Relaxed crystal structures

Pt2Sn (Pnma), relaxed in r2SCAN:
{"group": "Pnma", "cell": {"a": 6.428, "b": 3.721, "c": 8.755}, "sites": [["Pt", "4c", 0.0884, 0.25, 0.1977], ["Pt", "4c", 0.1116, 0.25, 0.5954], ["Sn", "4c", 0.1955, 0.25, 0.9022]]}

Pt2CuSn (I4/mmm), relaxed in r2SCAN:
{"group": "I4/mmm", "cell": {"a": 4.03, "c": 7.637}, "sites": [["Pt", "4d", 0, 0.5, 0.25], ["Cu", "2a", 0, 0, 0], ["Sn", "2b", 0, 0, 0.5]]}

Pt2CuSn (P4/mmm), relaxed in r2SCAN:
{"group": "P4/mmm", "cell": {"a": 4.01, "c": 3.867}, "sites": [["Sn", "1a", 0, 0, 0], ["Cu", "1c", 0.5, 0.5, 0], ["Pt", "2e", 0, 0.5, 0.5]]}

Pt3Sn2Sb (Cmcm), relaxed in r2SCAN:
{"group": "Cmcm", "cell": {"a": 12.417, "b": 7.212, "c": 5.478}, "sites": [["Pt", "4a", 0, 0, 0], ["Pt", "8e", 0.3343, 0, 0], ["Sn", "8g", 0.1686, 0.166, 0.25], ["Sb", "4c", 0, 0.672, 0.25]]}

BaPt2SnBi (P21/m), relaxed in r2SCAN:
{"group": "P2_1/m", "cell": {"a": 4.997, "b": 4.842, "c": 10.473, "beta": 92.83}, "sites": [["Ba", "2e", 0.2384, 0.25, 0.2435], ["Pt", "2e", 0.2669, 0.25, 0.6381], ["Pt", "2e", 0.8188, 0.25, 0.0035], ["Sn", "2e", 0.3041, 0.25, 0.8955], ["Bi", "2e", 0.7536, 0.25, 0.5013]]}

BaPt2SnBi (P4/nmm), relaxed in r2SCAN:
{"group": "P4/nmm", "origin": 2, "cell": {"a": 4.84, "c": 10.822}, "sites": [["Ba", "2c", 0.25, 0.25, 0.2466], ["Pt", "2c", 0.25, 0.25, 0.6122], ["Pt", "2a", 0.75, 0.25, 0], ["Sn", "2b", 0.75, 0.25, 0.5], ["Bi", "2c", 0.25, 0.25, 0.8727]]}

BaPt2SnBi (P21/m), relaxed in r2SCAN:
{"group": "P2_1/m", "cell": {"a": 4.875, "b": 4.798, "c": 10.829, "beta": 91.91}, "sites": [["Ba", "2e", 0.2353, 0.25, 0.2475], ["Pt", "2e", 0.2595, 0.25, 0.6135], ["Pt", "2e", 0.8215, 0.25, 0.0048], ["Bi", "2e", 0.3029, 0.25, 0.8769], ["Sn", "2e", 0.7516, 0.25, 0.5005]]}

Pt2NiSn (I4/mmm), relaxed in r2SCAN:
{"group": "I4/mmm", "cell": {"a": 4.003, "c": 7.567}, "sites": [["Pt", "4d", 0, 0.5, 0.25], ["Ni", "2a", 0, 0, 0], ["Sn", "2b", 0, 0, 0.5]]}

Pt2NiSn (I4/mmm), relaxed in LDA:
{"group": "I4/mmm", "cell": {"a": 3.937, "c": 7.537}, "sites": [["Pt", "4d", 0, 0.5, 0.25], ["Ni", "2a", 0, 0, 0], ["Sn", "2b", 0, 0, 0.5]]}

Pt2CuSn (I4/mmm), relaxed in LDA:
{"group": "I4/mmm", "cell": {"a": 3.97, "c": 7.577}, "sites": [["Pt", "4d", 0, 0.5, 0.25], ["Cu", "2a", 0, 0, 0], ["Sn", "2b", 0, 0, 0.5]]}
